Relaxed crystal structures

Li2SrZrF8 (I-4), relaxed in r2SCAN:
{"group": "I-4", "cell": {"a": 5.165, "c": 10.957}, "sites": [["Li", "2a", 0, 0, 0], ["Li", "2c", 0, 0.5, 0.25], ["Sr", "2b", 0, 0, 0.5], ["Zr", "2d", 0, 0.5, 0.75], ["F", "8g", 0.1313, 0.2839, 0.908], ["F", "8g", 0.1842, 0.7874, 0.3141]]}

SrAg2ZrF8 (I4/mmm), relaxed in r2SCAN:
{"group": "I4/mmm", "cell": {"a": 5.531, "c": 11.309}, "sites": [["Ag", "4d", 0, 0.5, 0.25], ["Sr", "2a", 0, 0, 0], ["Zr", "2b", 0, 0, 0.5], ["F", "16m", 0.224, 0.224, 0.391]]}

SrAg2ZrF8 (I422), relaxed in r2SCAN:
{"group": "I422", "cell": {"a": 5.472, "c": 11.865}, "sites": [["Zr", "2a", 0, 0, 0], ["Sr", "2b", 0, 0, 0.5], ["Ag", "4d", 0, 0.5, 0.25], ["F", "16k", 0.2797, 0.1643, 0.0989]]}

K2SrZrF8 (I4/mmm), relaxed in r2SCAN:
{"group": "I4/mmm", "cell": {"a": 5.56, "c": 12.032}, "sites": [["K", "4d", 0, 0.5, 0.25], ["Sr", "2a", 0, 0, 0], ["Zr", "2b", 0, 0, 0.5], ["F", "16m", 0.2237, 0.2237, 0.3975]]}

Na2SrZrF8 (I422), relaxed in r2SCAN:
{"group": "I422", "cell": {"a": 5.473, "c": 10.933}, "sites": [["Zr", "2a", 0, 0, 0], ["Sr", "2b", 0, 0, 0.5], ["Na", "4d", 0, 0.5, 0.25], ["F", "16k", 0.2698, 0.1766, 0.1097]]}
